Relaxed structures from a DFT study of TaF2 adsorbed on N-terminated ε-TaN(10-11)

They can include metastable forms and reference structures, such as a clean host or a free molecule. Learned potentials proposed many of the starting structures, and made any amorphous part.

A slab (F2N48Ta49), relaxed in rev-vdW-DF2 with the first 56 atoms held:
99
Lattice="10.7408 0 0 0 10.4199 0 0 0 25" pbc="T T F"
N 3.712 1.023 6
N 9.083 3.628 6
N 3.712 6.233 6
N 9.083 8.838 6
Ta 5.541 0 6.553
Ta 0.17 2.605 6.553
Ta 5.541 5.21 6.553
Ta 0.17 7.815 6.553
Ta 2.224 0 6.961
N 7.594 0.559 6.961
Ta 7.594 2.605 6.961
N 2.224 3.164 6.961
Ta 2.224 5.21 6.961
N 7.594 5.769 6.961
Ta 7.594 7.815 6.961
N 2.224 8.374 6.961
Ta 9.648 0 7.369
Ta 4.277 2.605 7.369
Ta 9.648 5.21 7.369
Ta 4.277 7.815 7.369
N 0.735 1.023 7.922
N 6.106 3.628 7.922
N 0.735 6.233 7.922
N 6.106 8.838 7.922
N 5.292 1.023 8.447
N 10.662 3.628 8.447
N 5.292 6.233 8.447
N 10.662 8.838 8.447
Ta 7.12 0 9
Ta 1.75 2.605 9
Ta 7.12 5.21 9
Ta 1.75 7.815 9
Ta 3.803 0 9.408
N 9.174 0.559 9.408
Ta 9.174 2.605 9.408
N 3.803 3.164 9.408
Ta 3.803 5.21 9.408
N 9.174 5.769 9.408
Ta 9.174 7.815 9.408
N 3.803 8.374 9.408
Ta 0.486 0 9.816
Ta 5.857 2.605 9.816
Ta 0.486 5.21 9.816
Ta 5.857 7.815 9.816
N 2.315 1.023 10.369
N 7.685 3.628 10.369
N 2.315 6.233 10.369
N 7.685 8.838 10.369
N 6.872 1.023 10.894
N 1.501 3.628 10.894
N 6.872 6.233 10.894
N 1.501 8.838 10.894
Ta 8.7 0 11.447
Ta 3.33 2.605 11.447
Ta 8.7 5.21 11.447
Ta 3.33 7.815 11.447
N 5.379 3.153 11.845
N 0.02 5.772 11.842
Ta 5.397 10.396 11.849
N 0.015 0.562 11.859
Ta 0.023 2.603 11.863
Ta 5.387 5.194 11.85
Ta 0.02 7.806 11.855
N 5.38 8.356 11.859
Ta 2.074 0.002 12.266
Ta 7.43 2.597 12.261
Ta 2.071 5.201 12.283
Ta 7.435 7.821 12.266
N 3.916 1.011 12.786
N 9.254 3.627 12.789
N 3.898 6.217 12.815
N 9.271 8.839 12.806
N 8.419 1.012 13.34
N 3.062 3.592 13.349
N 8.396 6.224 13.34
N 3.04 8.814 13.336
Ta 10.345 0.036 13.938
Ta 4.984 2.598 13.918
Ta 10.267 5.25 13.887
Ta 4.992 7.808 13.936
N 1.656 0.589 14.33
Ta 1.535 2.596 14.304
N 6.994 3.156 14.333
Ta 6.86 5.178 14.255
N 1.609 5.804 14.346
Ta 1.483 7.852 14.266
N 7.005 8.405 14.321
Ta 6.873 10.418 14.27
Ta 3.733 0.031 14.597
Ta 9.069 2.655 14.586
Ta 9.095 7.864 14.607
Ta 3.723 5.174 14.68
N 5.417 6.179 15.135
N 5.38 0.969 15.161
N 0.011 8.835 15.152
N 10.71 3.642 15.304
Ta 1.098 4.949 16.206
F 3.06 5.53 16.643
F 0.669 4.86 18.053

A slab (F2N48Ta49), relaxed in rev-vdW-DF2 with the first 56 atoms held:
99
Lattice="10.7408 0 0 0 10.4199 0 0 0 25" pbc="T T F"
N 3.712 1.023 6
N 9.083 3.628 6
N 3.712 6.233 6
N 9.083 8.838 6
Ta 5.541 0 6.553
Ta 0.17 2.605 6.553
Ta 5.541 5.21 6.553
Ta 0.17 7.815 6.553
Ta 2.224 0 6.961
N 7.594 0.559 6.961
Ta 7.594 2.605 6.961
N 2.224 3.164 6.961
Ta 2.224 5.21 6.961
N 7.594 5.769 6.961
Ta 7.594 7.815 6.961
N 2.224 8.374 6.961
Ta 9.648 0 7.369
Ta 4.277 2.605 7.369
Ta 9.648 5.21 7.369
Ta 4.277 7.815 7.369
N 0.735 1.023 7.922
N 6.106 3.628 7.922
N 0.735 6.233 7.922
N 6.106 8.838 7.922
N 5.292 1.023 8.447
N 10.662 3.628 8.447
N 5.292 6.233 8.447
N 10.662 8.838 8.447
Ta 7.12 0 9
Ta 1.75 2.605 9
Ta 7.12 5.21 9
Ta 1.75 7.815 9
Ta 3.803 0 9.408
N 9.174 0.559 9.408
Ta 9.174 2.605 9.408
N 3.803 3.164 9.408
Ta 3.803 5.21 9.408
N 9.174 5.769 9.408
Ta 9.174 7.815 9.408
N 3.803 8.374 9.408
Ta 0.486 0 9.816
Ta 5.857 2.605 9.816
Ta 0.486 5.21 9.816
Ta 5.857 7.815 9.816
N 2.315 1.023 10.369
N 7.685 3.628 10.369
N 2.315 6.233 10.369
N 7.685 8.838 10.369
N 6.872 1.023 10.894
N 1.501 3.628 10.894
N 6.872 6.233 10.894
N 1.501 8.838 10.894
Ta 8.7 0 11.447
Ta 3.33 2.605 11.447
Ta 8.7 5.21 11.447
Ta 3.33 7.815 11.447
N 0.009 0.548 11.845
N 5.391 3.167 11.841
Ta 0.026 7.791 11.849
Ta 0.016 2.589 11.85
Ta 5.39 5.201 11.855
N 0.01 5.752 11.859
N 5.385 8.377 11.859
Ta 5.393 10.418 11.863
Ta 7.441 2.597 12.284
Ta 2.064 5.216 12.266
Ta 7.445 7.816 12.266
Ta 2.059 10.412 12.261
N 3.883 1.022 12.789
N 9.268 3.612 12.815
N 3.9 6.235 12.806
N 9.286 8.826 12.786
N 8.432 0.987 13.349
N 3.026 3.619 13.34
N 8.41 6.21 13.336
N 3.049 8.826 13.34
Ta 4.897 2.646 13.887
Ta 10.362 5.203 13.936
Ta 4.975 7.852 13.938
Ta 10.355 10.413 13.918
N 1.623 0.551 14.333
Ta 1.489 2.574 14.255
N 6.981 3.199 14.347
Ta 6.853 5.247 14.266
N 1.634 5.801 14.322
Ta 1.503 7.813 14.269
N 7.027 8.403 14.33
Ta 6.905 10.411 14.304
Ta 3.699 0.051 14.586
Ta 3.725 5.259 14.606
Ta 9.103 7.846 14.596
Ta 9.094 2.569 14.68
N 0.047 3.574 15.135
N 5.381 6.231 15.152
N 0.01 8.784 15.161
N 5.339 1.038 15.304
Ta 6.468 2.345 16.206
F 8.431 2.924 16.644
F 6.038 2.26 18.054

A slab (F2N48Ta49), relaxed in rev-vdW-DF2 with the first 56 atoms held:
99
Lattice="10.7408 0 0 0 10.4199 0 0 0 25" pbc="T T F"
N 3.712 1.023 6
N 9.083 3.628 6
N 3.712 6.233 6
N 9.083 8.838 6
Ta 5.541 0 6.553
Ta 0.17 2.605 6.553
Ta 5.541 5.21 6.553
Ta 0.17 7.815 6.553
Ta 2.224 0 6.961
N 7.594 0.559 6.961
Ta 7.594 2.605 6.961
N 2.224 3.164 6.961
Ta 2.224 5.21 6.961
N 7.594 5.769 6.961
Ta 7.594 7.815 6.961
N 2.224 8.374 6.961
Ta 9.648 0 7.369
Ta 4.277 2.605 7.369
Ta 9.648 5.21 7.369
Ta 4.277 7.815 7.369
N 0.735 1.023 7.922
N 6.106 3.628 7.922
N 0.735 6.233 7.922
N 6.106 8.838 7.922
N 5.292 1.023 8.447
N 10.662 3.628 8.447
N 5.292 6.233 8.447
N 10.662 8.838 8.447
Ta 7.12 0 9
Ta 1.75 2.605 9
Ta 7.12 5.21 9
Ta 1.75 7.815 9
Ta 3.803 0 9.408
N 9.174 0.559 9.408
Ta 9.174 2.605 9.408
N 3.803 3.164 9.408
Ta 3.803 5.21 9.408
N 9.174 5.769 9.408
Ta 9.174 7.815 9.408
N 3.803 8.374 9.408
Ta 0.486 0 9.816
Ta 5.857 2.605 9.816
Ta 0.486 5.21 9.816
Ta 5.857 7.815 9.816
N 2.315 1.023 10.369
N 7.685 3.628 10.369
N 2.315 6.233 10.369
N 7.685 8.838 10.369
N 6.872 1.023 10.894
N 1.501 3.628 10.894
N 6.872 6.233 10.894
N 1.501 8.838 10.894
Ta 8.7 0 11.447
Ta 3.33 2.605 11.447
Ta 8.7 5.21 11.447
Ta 3.33 7.815 11.447
Ta 0.028 2.578 11.849
N 5.391 8.387 11.835
Ta 5.389 0.001 11.857
N 0.008 0.542 11.863
N 5.385 3.164 11.856
Ta 5.396 5.206 11.862
N 0.014 5.762 11.853
Ta 0.013 7.804 11.857
Ta 2.058 0.001 12.268
Ta 7.442 2.599 12.268
Ta 2.07 5.206 12.272
Ta 7.444 7.809 12.262
N 3.893 1.025 12.807
N 9.287 3.608 12.788
N 3.9 6.24 12.791
N 9.265 8.834 12.798
N 8.393 0.987 13.347
N 8.441 6.179 13.333
N 3.027 8.829 13.336
N 3.057 3.619 13.355
Ta 4.983 2.639 13.934
Ta 10.369 5.187 13.921
Ta 4.913 7.884 13.873
Ta 10.342 10.392 13.942
N 6.982 8.397 14.242
N 1.615 0.578 14.321
Ta 1.509 2.589 14.266
N 7.029 3.193 14.327
Ta 6.911 5.202 14.283
N 1.653 5.786 14.333
Ta 1.49 7.794 14.28
Ta 6.876 0.033 14.356
Ta 3.716 0.045 14.607
Ta 9.101 2.629 14.596
Ta 3.766 5.293 14.591
Ta 9.069 7.745 14.664
N 5.336 1.039 15.157
N 0.019 3.564 15.154
N 10.728 8.743 15.164
N 5.423 6.309 15.298
Ta 6.604 7.693 16.215
F 6.895 9.657 16.542
F 6.651 7.081 18.006
